Relaxed structures: ScZr on amorphous HfO2

The learned potential PET-MAD made the oxide and the electrode by melting and quenching. DFT then relaxed the atoms toward forces of 0.1 eV/Å.

A periodic stack of oxide and electrode (Hf42O84Sc25Zr25), relaxed in r2SCAN:
176
Lattice="10.5 0 0 0 10.5 0 0 0 25.1621" pbc="T T T"
Hf 4.013 5.435 0.09
Hf 8.666 0.383 0.311
O 10.44 9.839 0.33
Hf 5.333 0.072 0.379
Hf 7.04 6.947 0.435
O 9.181 2.25 0.657
O 7.153 9.402 0.831
O 1.475 1.978 0.938
O 2.501 6.492 1.003
O 0.041 7.367 1.261
O 4.483 9.151 1.361
O 0.736 4.367 1.479
O 5.518 5.825 1.473
O 3.745 4.067 1.642
O 2.008 9.905 1.825
O 5.969 1.228 1.87
O 8.944 0.057 2.349
O 7.569 7.286 2.349
Hf 0.212 9.162 2.347
Hf 2.107 3.108 2.406
Hf 0.991 6.081 2.593
Hf 3.467 8.785 3.043
Hf 7.382 9.189 3.036
O 3.156 1.522 3.227
Hf 4.724 5.166 3.205
O 1.611 7.88 3.321
Hf 5.079 1.426 3.608
O 2.495 4.962 3.63
O 0.629 2.446 3.689
O 5.501 3.381 3.829
O 10.021 5.65 3.811
O 4.384 7.138 3.815
O 9.295 8.37 3.824
O 5.543 9.875 3.795
Hf 9.36 1.49 3.971
O 0.303 10.353 4.127
O 6.596 5.59 4.366
O 7.992 0.054 4.645
Hf 8.452 6.5 4.599
O 2.976 9.85 4.69
Hf 1.829 1.084 4.905
O 8.255 2.749 4.995
O 7.023 8.156 4.994
O 2.741 2.828 5.468
O 5.466 1.393 5.65
Hf 6.567 3.842 5.642
O 4.478 5.101 5.651
Hf 5.493 6.942 5.72
Hf 9.633 9.387 5.661
Hf 2.417 4.824 5.76
O 10.331 1.354 5.991
Hf 6.398 10.076 6.056
O 8.428 4.924 6.157
O 2.304 6.899 6.242
O 9.293 7.444 6.277
O 4.819 8.752 6.423
Hf 2.758 8.917 6.592
O 0.664 4.637 6.725
O 2.431 0.571 6.81
Hf 9.579 3.227 6.777
O 0.738 9.05 6.861
O 8.255 9.921 7.028
Sc 3.849 2.137 7.101
Sc 0.442 6.758 7.252
Sc 4.599 5.006 7.935
Zr 7.709 5.371 8.16
Zr 0.847 0.946 8.284
Zr 8.277 8.11 8.426
Sc 5.239 8.202 8.691
Zr 1.365 3.907 8.839
Zr 7.684 0.272 8.979
Zr 6.369 2.78 8.961
Zr 4.232 0.176 9.749
Sc 2.077 8.439 9.719
Zr 9.161 2.817 9.956
Zr 10.145 6.316 10.2
Zr 3.937 2.922 10.637
Sc 5.976 5.431 10.612
Zr 9.859 9.575 10.56
Zr 1.717 0.682 11.235
Sc 2.794 5.81 11.18
Sc 7.551 7.862 11.459
Sc 6.504 0.111 11.839
Zr 4.194 8.503 11.914
Sc 0.877 3.456 12.105
Sc 6.708 3.087 12.549
Zr 1.113 8.061 12.487
Sc 8.888 5.351 12.629
Zr 9.133 0.909 12.836
Zr 4.103 0.866 13.126
Sc 3.615 3.817 13.456
Sc 5.54 6.248 13.464
Zr 1.239 5.619 14.215
Sc 9.096 8.543 14.181
Zr 1.267 0.11 14.297
Sc 9.44 3.126 14.719
Zr 3.218 8.032 14.824
Sc 6.104 8.983 14.874
Zr 7.041 1.299 15.09
Sc 7.815 5.659 15.47
Zr 1.769 2.774 15.643
Sc 5.49 3.727 15.817
Zr 4.106 0.581 15.948
Zr 9.564 0.305 16.398
Zr 0.77 8.25 16.354
Sc 10.463 5.395 16.828
O 5.598 1.961 16.982
Sc 3.024 5.371 16.966
Sc 8.206 8.199 17.28
Zr 1.883 0.473 17.55
Sc 4.431 8.443 17.71
Sc 8.488 3.377 17.803
Hf 6.474 0.516 18.271
Sc 6.311 5.483 18.333
Hf 4.105 2.773 18.379
O 8.309 10.029 18.396
O 10.228 4.611 18.745
O 2.741 4.469 18.942
O 7.542 2.085 19.02
O 4.804 6.794 18.992
O 7.473 7.222 18.98
Hf 0.997 3.045 19.1
O 2.55 1.741 19.37
Hf 10.066 10.238 19.403
O 5.314 9.419 19.459
O 7.764 4.61 19.594
O 1.736 9.755 19.572
O 5.24 4.162 19.711
Hf 9.188 6.151 19.728
O 5.226 1.51 19.783
O 10.141 1.704 19.938
Hf 3.596 0.178 20.259
O 9.949 8.146 20.278
Hf 3.833 5.562 20.374
Hf 6.296 7.881 20.461
Hf 6.758 3.057 20.61
O 2.07 6.455 20.952
Hf 1.384 8.367 21.074
O 7.295 9.428 21.337
O 0.975 3.243 21.391
O 10.113 5.5 21.481
O 7.989 6.921 21.512
O 4.947 6.97 21.645
O 3.248 9.016 21.562
O 10.389 10.207 21.565
O 8.075 1.748 21.696
O 3.444 4.263 21.849
O 3.248 1.184 21.897
Hf 10.133 1.815 22.022
O 7.222 4.359 22.275
Hf 9.039 8.626 22.332
O 5.708 2.246 22.426
Hf 1.468 4.953 22.377
Hf 6.807 0.429 22.629
O 0.429 7.94 22.854
Hf 8.765 5.558 23.019
Hf 3.691 2.609 23.138
Hf 4.097 8.098 23.236
O 9.379 3.403 23.361
O 5.4 9.688 23.536
O 8.515 10.211 23.5
O 2.818 6.393 23.617
O 0.642 1.398 23.773
Hf 6.901 3.37 23.98
O 2.142 3.709 24.001
O 8.42 7.405 23.996
O 0.226 5.503 24.063
O 5.017 3.872 24.324
O 2.49 8.911 24.317
O 6.913 1.337 24.53
O 5.285 7.016 24.51
O 3.713 1.115 24.724
Hf 1.197 7.288 24.718
O 7.634 5.08 24.853
Hf 0.232 3.258 24.97
Hf 1.819 0.25 25.077

A periodic stack of oxide and electrode (Hf42O84Sc25Zr25), relaxed in r2SCAN:
176
Lattice="10.5 0 0 0 10.5 0 0 0 25.0343" pbc="T T T"
O 6.471 9.127 0.026
O 0.697 1.311 0.246
O 4.46 1.41 0.186
O 9.322 8.208 0.189
Hf 7.454 0.454 0.3
O 3.809 9.183 0.402
Hf 2.378 7.634 0.481
O 7.019 2.395 0.664
O 1.025 6.012 0.666
O 4.053 6.861 1.37
O 4.445 3.592 1.548
O 7.084 7.396 1.536
O 8.99 0.105 1.721
O 9.603 3.54 1.729
Hf 5.31 8.575 1.737
O 1.258 8.7 1.833
O 2.504 0.723 1.918
Hf 9.747 8.552 2.139
O 6.291 10.489 2.05
Hf 0.146 1.656 2.194
O 6.511 5.032 2.316
Hf 4.559 1.382 2.363
Hf 0.393 4.99 2.45
O 9.424 6.542 2.46
Hf 7.713 3.394 2.658
Hf 4.485 5.303 2.653
O 1.231 3.101 3.072
O 4.24 9.793 3.083
O 2.372 5.329 3.183
O 6.347 2.092 3.341
Hf 7.532 6.536 3.385
Hf 2.163 9.706 3.453
O 8.929 1.903 3.643
O 5.614 7.397 3.572
O 8.305 8.864 3.596
O 0.548 0.428 3.781
Hf 7.523 0.384 3.754
O 3.711 1.98 4.099
O 8.119 4.668 4.149
O 2.981 7.835 4.08
O 0.392 8.249 4.152
O 4.503 4.574 4.486
O 0.187 5.178 4.514
Hf 2.552 3.602 4.616
Hf 1.568 6.705 4.968
O 5.857 0.06 5.142
Hf 4.607 8.641 5.119
O 8.231 6.946 5.297
O 2.95 10.102 5.37
Hf 9.393 8.701 5.538
O 8.507 0.127 5.551
Hf 10.268 1.463 5.661
Hf 4.244 1.074 6.048
O 1.621 2.332 5.985
O 2.525 5.142 6.031
Hf 9.105 5.135 6.013
O 9.332 3.128 6.322
O 5.022 6.993 6.257
O 0.266 9.985 6.453
Hf 4.865 4.98 6.577
O 0.095 6.792 6.59
O 4.261 2.978 6.707
O 6.93 5.021 6.73
Sc 6.994 7.316 6.942
Sc 6.995 10.367 7.022
Sc 2.097 9.409 7.176
Sc 1.775 5.873 7.857
Sc 2.078 2.419 8.147
Sc 4.278 7.693 8.239
Sc 9.133 2.74 8.345
Sc 9.962 10.351 8.434
Sc 5.333 2.619 8.548
Zr 9.619 7.207 8.685
Zr 7.381 5.279 8.915
Zr 4.902 10.464 9.118
Sc 4.076 5.136 9.879
Zr 6.813 8.112 10.004
Zr 2.103 10.413 10.011
Sc 0.083 4.785 10.421
Zr 1.848 7.454 10.378
Zr 7.765 0.69 10.541
Zr 0.412 1.788 11.107
Sc 6.474 3.536 11.163
Zr 3.568 2.247 11.436
Zr 10.058 9.115 11.588
Sc 4.232 9.163 11.71
Zr 8.408 6.334 11.906
Sc 5.286 6.457 12.399
Zr 2.363 5.099 12.507
Zr 7.19 8.823 12.881
Zr 8.652 3.644 13.123
Zr 1.993 0.234 13.264
Zr 6.209 1.219 13.302
Zr 9.319 0.795 13.5
Zr 4.994 3.79 13.811
Zr 1.156 2.812 13.949
Sc 1.885 7.968 13.889
Sc 10.356 5.782 14.504
Zr 4.811 8.852 14.63
Zr 7.14 6.092 14.855
Zr 9.39 8.685 15.031
Zr 3.868 6.069 15.239
Zr 3.686 1.541 15.473
Sc 8.299 2.627 15.86
Sc 6.816 10.367 16.332
Sc 0.784 0.521 16.561
Sc 2.111 4.01 16.667
Sc 1.273 7.147 17.009
Sc 5.452 3.999 17.126
Zr 3.519 9.406 17.124
Sc 9.244 5.046 17.379
Sc 5.763 7.257 17.373
O 9.209 2.639 17.74
Sc 8.692 7.997 17.924
O 7.119 0.116 18.371
Hf 3.308 1.882 18.622
O 1.843 3.368 18.6
O 0.866 0.856 18.771
Hf 7.387 2.108 18.815
O 5.402 5.499 18.796
O 5.242 2.788 18.869
O 4.438 8.068 18.861
O 3.955 0.031 18.956
O 1.606 6.582 19.032
O 7.028 7.798 19.228
Hf 0.041 2.723 19.346
O 9.832 4.631 19.398
Hf 3.577 6.364 19.38
Hf 5.666 9.7 19.446
Hf 7.328 5.503 19.455
O 9.612 8.35 19.837
O 9.032 1.449 20.129
Hf 10.493 6.379 20.196
Hf 0.026 10.198 20.273
O 7.355 3.588 20.418
O 1.652 9.121 20.401
O 6.257 1.165 20.573
O 3.515 2.295 20.849
Hf 5.24 3.323 20.864
O 3.652 4.81 20.904
Hf 7.91 8.125 21.09
O 8.484 6.11 21.197
O 0.711 2.489 21.285
O 3.549 7.361 21.342
O 6.037 8.977 21.373
O 6.007 5.345 21.603
O 8.719 9.937 21.582
O 1.065 5.267 21.664
Hf 7.714 1.298 21.927
Hf 2.307 3.47 22.02
Hf 2.152 8.637 22.215
O 0.543 10.484 22.311
O 0.187 7.638 22.358
Hf 7.706 4.527 22.578
Hf 4.335 6.008 22.628
O 6.232 2.902 22.716
O 8.864 2.853 22.692
O 3.566 9.904 22.954
O 7.97 8.144 23.115
Hf 5.422 9.305 23.275
O 6.568 0.451 23.4
O 2.282 1.812 23.353
Hf 0.163 1.895 23.363
O 3.886 4.178 23.465
Hf 9.803 9.181 23.482
Hf 0.504 5.749 23.621
O 2.505 6.811 23.633
O 0.808 3.824 23.715
O 5.514 7.272 23.672
O 8.973 5.685 23.836
O 9.045 0.554 23.972
O 6.58 4.978 24.316
O 1.39 9.134 24.271
Hf 5.333 3.264 24.688
Hf 7.441 6.965 24.661
Hf 2.625 0.448 24.809

A periodic stack of oxide and electrode (Hf42O84Sc25Zr25), relaxed in r2SCAN:
176
Lattice="10.5 0 0 0 10.5 0 0 0 24.428" pbc="T T T"
Hf 3.084 10.215 0.019
O 1.168 0.473 0.247
Hf 0.725 4.242 0.375
O 7.577 2.977 0.539
O 9.538 5.512 0.753
Hf 6.092 9.549 0.802
O 1.773 6.042 0.887
O 4.567 2.96 1.195
O 6.932 5.483 1.234
O 4.499 0.394 1.338
Hf 0.982 7.928 1.344
O 10.039 2.874 1.397
O 4.271 6.241 1.44
Hf 10.151 0.786 1.602
Hf 6.296 1.825 1.624
O 7.379 7.936 1.572
O 9.929 9.119 1.641
O 2.501 9.134 1.754
O 2.124 3.784 1.937
O 7.477 0.073 1.976
Hf 8.406 4.207 1.962
O 5.146 8.669 2.515
O 1.363 1.128 2.617
Hf 5.941 6.724 2.617
Hf 2.91 5.451 2.817
Hf 3.251 2.201 2.875
O 7.497 2.745 3.105
O 1.853 7.254 3.149
Hf 8.337 9.051 3.154
O 5.256 1.8 3.528
O 9.583 4.766 3.601
Hf 3.451 8.72 3.617
O 9.666 0.139 3.706
O 6.782 5.18 3.683
O 4.062 3.991 3.825
O 3.303 0.259 4.027
O 9.666 7.536 3.963
O 4.267 6.695 4.081
O 7.165 7.595 4.171
O 1.938 2.664 4.515
O 7.116 10.118 4.523
Hf 1.131 0.579 4.622
Hf 6.146 3.434 4.604
O 1.832 5.294 4.74
Hf 8.309 6.011 4.859
Hf 0.775 7.182 5.02
O 1.657 9.056 4.976
Hf 0.217 3.923 5.081
Hf 5.082 0.454 5.266
O 10.135 2.018 5.345
Hf 8.441 0.85 5.494
O 4.777 8.863 5.452
O 7.95 4.136 5.635
O 6.679 1.85 5.884
Hf 3.168 3.846 5.944
O 4.097 2.084 5.961
O 10.097 5.77 6.027
Sc 6.898 8.639 6.025
O 5.223 4.541 6.208
Hf 4.547 6.656 6.323
O 1.216 3.556 6.861
O 3.105 7.886 7.202
Zr 1.477 9.31 7.281
Sc 0.308 1.664 7.395
Sc 7.218 4.467 7.474
O 3.202 5.364 7.478
Zr 4.633 9.31 7.878
Sc 6.584 1.246 7.994
Zr 3.583 1.442 7.965
Sc 9.779 6.488 7.999
Zr 8.852 9.751 8.158
Zr 6.793 7.251 8.632
Sc 1.697 3.954 8.822
Zr 4.729 4.329 8.776
Sc 2.825 6.818 8.994
Sc 8.942 2.559 9.36
Zr 1.413 0.55 10.019
Zr 0.14 8.535 10.068
Sc 6.252 9.833 10.537
Zr 8.19 5.029 10.655
Zr 6.386 2.696 11.112
Zr 5.401 6.401 11.105
Zr 3.912 1.227 11.208
Sc 9.051 0.476 11.43
Sc 0.835 5.968 11.366
Sc 3.205 8.745 11.371
Zr 0.453 3.064 11.529
Sc 3.357 4.209 11.53
Sc 8.266 7.799 11.473
Zr 0.633 8.385 13.126
Zr 1.26 0.849 13.237
Zr 6.211 0.637 13.385
Zr 8.694 2.814 13.63
Zr 9.12 5.971 13.608
Sc 6.181 4.686 13.704
Zr 3.268 6.442 13.71
Sc 6.224 7.979 13.801
Sc 3.972 2.418 14.054
Zr 3.665 9.556 14.246
Zr 1.157 4.088 14.272
Zr 8.775 10.135 14.327
Zr 0.994 9.658 15.717
Zr 1.071 6.57 15.881
Sc 9.021 4.843 16.175
Sc 6.472 2.372 16.276
Sc 3.691 4.562 16.27
Zr 6.256 9.702 16.448
Sc 6.262 6.372 16.504
Sc 8.989 7.859 16.479
Sc 0.077 2.205 16.601
Sc 3.247 1.04 16.808
Sc 3.693 7.894 16.905
O 1.142 0.495 17.272
O 9.644 3.724 17.759
O 7.723 5.781 17.823
O 2.088 6.495 17.968
O 3.353 4.222 18.252
O 1.288 2.651 18.364
O 6.987 2.775 18.355
Hf 1.143 4.614 18.505
O 9.217 8.144 18.599
Hf 0.711 7.91 18.676
Hf 4.808 2.868 18.861
O 6.792 9.788 18.934
O 3.712 8.134 19.004
Hf 4.731 9.913 19.006
O 3.267 0.998 19.11
Hf 8.353 4.248 19.179
Hf 7.36 7.687 19.203
Hf 0.896 0.919 19.275
O 9.432 1.135 19.263
Hf 3.978 6.091 19.324
Hf 7.472 1.148 19.697
O 5.429 4.56 19.817
O 1.45 9.478 19.811
O 5.453 1.429 20.216
O 10.31 4.503 20.239
O 2.322 5.209 20.27
O 8.032 5.935 20.389
O 5.6 6.891 20.482
O 0.417 7.264 20.723
O 7.658 3.248 20.867
O 1.382 1.855 21.091
O 4.623 9.755 21.138
O 7.409 8.55 21.15
Hf 3.602 1.079 21.318
O 3.622 3.08 21.462
Hf 6.42 5.021 21.574
O 7.826 0.688 21.66
Hf 1.735 3.914 21.653
Hf 9.695 5.96 21.72
Hf 1.629 8.562 21.724
O 3.37 7.478 22.007
Hf 5.495 8.214 22.044
O 10.421 9.852 21.976
O 2.333 10.337 22.423
Hf 8.555 9.496 22.579
O 9.731 2.744 22.83
O 8.105 5.17 22.825
Hf 0.442 1.153 22.914
O 5.96 3.468 22.853
O 0.62 5.155 22.864
Hf 7.766 2.264 23.043
O 5.802 6.377 23.124
O 9.298 7.529 23.068
O 3.259 4.952 23.204
O 4.017 1.246 23.324
O 1.79 2.88 23.592
O 6.984 8.614 23.628
Hf 4.16 3.191 23.665
O 1.759 8.182 23.888
O 9.192 0.532 23.999
Hf 3.404 6.739 23.982
O 4.469 8.706 24.038
O 6.514 0.822 24.169
Hf 7.76 6.611 24.216

A periodic stack of oxide and electrode (Hf42O84Sc25Zr25), relaxed in r2SCAN:
176
Lattice="10.5 0 0 0 10.5 0 0 0 25.1464" pbc="T T T"
O 9.081 7.989 0.052
O 9.762 10.497 0.097
Hf 5.481 4.28 0.199
Hf 3.262 6.984 0.291
O 5.044 0.312 0.445
Hf 3.385 1.686 0.572
Hf 7.334 6.938 0.616
O 1.473 1.018 1.046
O 9.041 5.697 0.999
O 9.051 2.428 1.127
O 7.424 10.052 1.082
O 1.418 6.475 1.324
O 3.853 5.259 1.44
O 5.334 7.467 1.418
O 3.114 8.899 1.354
Hf 6.952 1.553 1.498
O 5.035 2.652 1.684
O 6.675 5.167 1.719
O 0.628 9.152 1.766
Hf 5.037 9.482 2.01
Hf 9.145 9.267 2.088
Hf 8.858 4.15 2.241
O 7.751 7.798 2.5
O 3.514 0.664 2.606
O 0.288 4.034 2.647
Hf 2.042 5.232 2.73
O 2.642 3.235 2.842
O 7.441 2.819 2.97
Hf 1.903 10.027 3.002
O 6.021 0.543 3.136
Hf 5.262 5.814 3.059
O 8.842 0.228 3.336
Hf 4.294 2.348 3.687
O 3.422 6.433 3.674
O 9.847 8.173 3.897
O 4.741 9.014 3.953
O 0.909 0.926 4.121
O 5.429 4.043 4.072
O 8.362 5.14 4.107
Hf 1.13 2.947 4.362
Hf 8.044 7.253 4.439
O 6.046 6.846 4.519
O 2.115 8.75 4.549
O 1.213 5.234 4.665
O 9.482 2.85 4.754
Hf 7.217 3.377 4.925
Hf 9.377 0.794 5.141
Hf 5.955 10.218 5.177
O 4.647 1.212 5.34
O 3.068 3.144 5.318
Hf 3.843 7.684 5.337
O 7.567 8.958 5.508
O 7.42 1.423 5.605
Hf 0.481 8.032 5.626
Hf 9.751 4.706 5.885
O 9.305 6.802 6.095
O 4.306 5.887 6.212
O 10.267 9.78 6.193
O 0.871 3.527 6.347
O 4.8 9.031 6.514
Hf 2.534 4.883 6.568
O 2.083 7.063 6.588
O 7.751 4.452 6.682
Sc 4.139 2.231 7.041
Zr 5.722 4.961 7.39
Sc 8.159 8.299 7.471
Sc 7.517 2.239 7.743
Zr 0.399 2.926 8.263
Zr 10.388 10.248 8.338
Sc 4.588 9.289 8.549
Sc 8.684 5.209 8.624
Sc 1.552 7.172 8.64
Zr 2.234 1.195 9.46
Zr 3.511 4.032 9.507
Sc 7.662 10.476 9.716
Zr 6.388 6.716 9.938
Zr 4.992 1.401 10.237
Zr 6.657 3.857 10.412
Zr 9.267 7.886 10.383
Sc 9.342 2.481 10.744
Zr 0.833 5.039 10.664
Zr 2.106 9.192 10.744
Sc 3.527 6.651 11.323
Zr 10.109 10.464 11.515
Zr 5.917 8.996 11.613
Sc 1.844 2.269 12.215
Sc 8.73 5.324 12.316
Sc 4.612 3.717 12.544
Zr 0.554 7.4 12.744
Sc 7.115 1.195 12.795
Zr 3.652 10.407 12.904
Zr 6.012 6.5 13.27
Zr 1.803 4.905 13.621
Sc 8.456 8.477 13.576
Zr 9.834 2.861 13.898
Sc 0.647 10.415 14.053
Sc 3.058 7.657 14.359
Zr 7.114 3.78 14.829
Zr 5.773 9.213 14.76
Zr 4.569 1.977 15.059
Zr 9.639 5.562 15.299
Sc 4.501 5.001 15.527
Zr 1.585 2.374 15.636
Sc 8.414 0.761 15.808
Zr 3.033 10.24 16.011
Zr 7.189 6.762 16.11
Sc 0.328 8.249 16.197
Sc 1.857 5.301 16.936
Sc 4.277 7.728 17.237
Sc 5.745 0.076 17.486
Sc 9.447 3.322 17.499
O 9.186 1.179 17.661
Sc 6.09 3.72 17.854
Sc 3.257 1.861 18.18
O 0.087 8.71 18.158
Hf 0.232 0.203 18.628
O 7.887 3.434 18.926
O 5.547 1.962 18.992
O 1.835 5.555 19.011
Hf -0.001 6.864 19.106
Hf 7.75 1.314 19.174
O 4.185 7.626 19.285
O 5.813 4.998 19.525
O 8.467 7.164 19.525
O 6.29 9.805 19.488
O 3.338 3.546 19.695
Hf 3.89 5.637 19.667
O 8.882 10.156 19.805
Hf 1.186 3.685 19.886
O 3.315 0.702 19.966
O 9.895 5.034 20.122
Hf 7.75 5.242 20.21
Hf 4.347 9.397 20.262
O 0.809 0.194 20.604
O 0.957 7.526 20.649
Hf 7.584 8.672 20.678
Hf 4.586 2.28 20.825
O 7.563 1.496 21.226
Hf 9.624 0.901 21.535
O 0.162 2.759 21.455
O 7.017 6.688 21.481
O 3.851 6.305 21.641
O 2.885 9.023 21.739
O 1.628 4.881 21.764
O 5.688 8.745 21.808
O 8.093 4.202 21.948
Hf 2.316 0.489 21.98
O 4.607 0.55 21.973
O 2.833 2.476 21.984
O 5.525 3.414 22.113
O 8.682 9.461 22.241
Hf 10.057 4.521 22.321
Hf 1.901 7.104 22.278
Hf 7.147 2.519 22.933
O 10.302 6.477 22.871
Hf 5.566 6.803 22.912
O 0.685 0.505 23.245
O 9.073 1.913 23.365
Hf 2.893 4.042 23.354
O 6.743 0.512 23.634
Hf 4.996 9.917 23.6
O 4.146 8.012 23.925
O 3.042 0.192 24.11
O 4.372 5.434 24.05
O 2.025 5.769 24.132
O 1.417 8.049 24.206
O 6.646 8.328 24.206
Hf 8.192 9.7 24.175
O 10.209 4.243 24.306
O 6.741 5.7 24.286
O 4.289 2.914 24.401
O 1.875 2.929 24.688
Hf 10.432 2.156 24.868
Hf 0.051 6.324 24.872
O 6.885 2.878 24.963
Hf 1.241 9.861 24.983

A periodic stack of oxide and electrode (Hf42O84Sc25Zr25), relaxed in r2SCAN:
176
Lattice="10.5 0 0 0 10.5 0 0 0 25.7158" pbc="T T T"
Hf 6.257 3.692 0.2
Hf 0.979 1.176 0.407
Hf 2.377 4.124 0.55
Hf 8.108 1.024 0.6
Hf 0.126 8.54 0.628
O 7.966 5.025 0.698
O 1.904 9.803 0.855
O 9.847 10.35 0.873
O 9.658 2.328 1.137
O 0.357 4.702 1.201
O 8.935 7.706 1.178
O 6.473 2.018 1.366
O 4.349 9.543 1.68
O 1.86 2.397 1.783
O 7.228 10.083 1.863
O 5.751 4.486 2.003
O 6.656 7.086 1.98
O 2.889 5.143 2.119
O 1.149 7.674 2.152
O 4.242 1.652 2.831
Hf 9.933 3.54 2.799
Hf 7.996 8.5 2.808
Hf 2.64 9.141 2.766
Hf 5.547 0.057 3.078
Hf 7.26 5.483 3.126
Hf 1.54 6.009 3.261
Hf 5.622 3.09 3.425
O 7.88 3.507 3.412
O 9.58 5.487 3.417
O 1.53 0.154 3.459
Hf 2.475 2.193 3.775
O 3.083 7.415 3.824
O 9.715 1.82 3.915
O 1.157 3.867 3.943
O 9.401 9.196 4.008
O 6.527 1.396 4.235
O 6.357 8.955 4.15
O 3.961 9.866 4.233
O 5.96 4.894 4.533
O 7.878 6.979 4.529
O 3.938 3.325 4.638
Hf 0 0.243 4.872
O 0.94 6.531 5.197
Hf 4.515 8.155 5.272
Hf 8.155 2.189 5.352
Hf 9.483 5.954 5.512
O 1.755 1.573 5.594
O 9.271 3.92 5.837
O 8.435 0.146 5.917
Hf 7.768 8.718 5.864
Hf 4.554 4.438 6.247
O 4.334 6.4 6.328
O 6.611 3.115 6.465
O 9.495 7.801 6.484
Hf 0.604 3.123 6.569
O 3.071 8.705 6.608
O 0.649 9.906 6.632
O 5.89 8.674 6.73
Hf 1.071 7.888 6.774
O 2.524 4.039 6.881
Sc 2.571 0.192 7.194
Sc 9.6 0.418 7.809
Sc 5.669 1.9 7.81
Sc 8.218 4.052 7.888
Sc 3.961 7.386 8.216
Zr 9.031 7.016 8.531
Zr 1.183 5.462 8.616
Zr 2.956 2.997 8.72
Sc 6.545 9.14 8.714
Sc 5.481 4.469 9.617
Zr 10.379 2.96 9.65
Zr 1.47 8.091 10.101
Zr 4.32 10.371 10.145
Sc 7.234 1.438 10.205
Zr 1.402 0.537 10.537
Zr 9.085 9.216 10.484
Zr 6.619 6.896 10.86
Zr 2.933 5.384 10.977
Zr 4.101 2.538 11.498
Zr 7.791 4.183 11.489
Sc 10.232 5.983 11.48
Zr 1.312 3.176 12.274
Zr 3.992 7.856 12.346
Sc 9.342 1.502 12.434
Zr 6.603 9.51 12.351
Sc 3.277 0.114 13.135
Sc 0.291 9.091 13.093
Sc 6.21 1.784 13.223
Zr 5.234 5.051 13.175
Zr 7.797 6.767 13.505
Sc 1.916 6.084 13.823
Sc 9.6 4.102 14.413
Zr 3.514 3.153 14.734
Zr 0.78 1.292 14.84
Zr 8.324 0.073 14.996
Sc 5.729 8.372 15.207
Sc 9.671 7.613 15.545
Zr 6.8 2.897 15.603
Sc 2.283 8.647 15.73
Zr 4.752 0.584 15.881
Zr 4.057 5.866 15.953
Sc 7.171 5.645 16.614
Sc 1.094 5.348 16.919
Sc 1.95 2.385 17.38
Zr 9.28 2.504 17.368
Sc 10.324 10.132 17.639
Zr 7.038 0.447 17.843
Sc 4.874 2.823 17.979
Sc 4.429 8.884 18.138
O 7.344 5.82 18.585
O 0.5 5.809 18.823
Sc 3.386 5.85 19.076
O 3.328 1.937 19.166
O 9.008 3.54 19.307
O 6.287 1.951 19.452
O 8.984 8.04 19.547
O 4.782 4.266 19.649
O 0.355 9.727 19.634
Hf 0.44 3.932 19.681
Hf 7.087 4.023 19.681
O 4.985 7.324 19.673
O 6.8 9.562 19.678
Hf 1.98 0.476 19.854
Hf 7.103 7.366 19.861
O 2.403 7.554 19.898
Hf 0.383 7.463 19.987
O 3.748 9.824 19.975
Hf 5.444 0.435 20.597
O 1.317 2.323 20.744
Hf 8.815 9.88 20.733
O 2.154 4.88 20.761
Hf 3.414 3.274 20.863
O 7.018 5.714 21.028
Hf 3.911 8.025 21.22
O 10.472 6.126 21.569
O 7.204 3.363 21.672
O 9.526 0.968 21.844
O 4.289 1.647 21.791
O 1.856 0.083 21.915
O 7.099 0.428 21.916
O 7.767 8.286 21.877
O 10.336 8.616 21.898
O 5.094 9.376 22.084
O 4.362 4.211 22.48
O 5.058 6.772 22.551
O 2.481 7.169 22.583
Hf 6.236 4.949 22.733
Hf 0.697 1.804 22.757
Hf 1.599 5.29 22.789
O 2.237 3.211 22.898
Hf 7.95 2.038 23.009
Hf 9.265 7.065 23.09
O 9.695 3.079 23.229
Hf 1.297 9.175 23.199
Hf 6.651 9.453 23.456
Hf 4.166 2.329 23.775
O 7.906 5.665 23.805
O 6.089 3.048 23.866
O 10.498 5.503 24.023
O 0.548 0.306 24.179
Hf 4.059 6.908 24.241
O 5.204 0.473 24.262
O 7.832 0.37 24.428
O 0.132 8.002 24.444
O 7.983 8.153 24.407
O 2.956 8.699 24.398
O 2.637 5.52 24.693
O 2.87 1.159 24.998
O 5.598 5.644 24.965
O 5.463 8.331 24.999
O 8.058 2.788 25.086
O 0.933 2.951 25.068
Hf 9.666 4.087 25.227
Hf 3.948 10.019 25.474
O 4.18 3.366 25.608
Hf 7.158 6.852 25.695
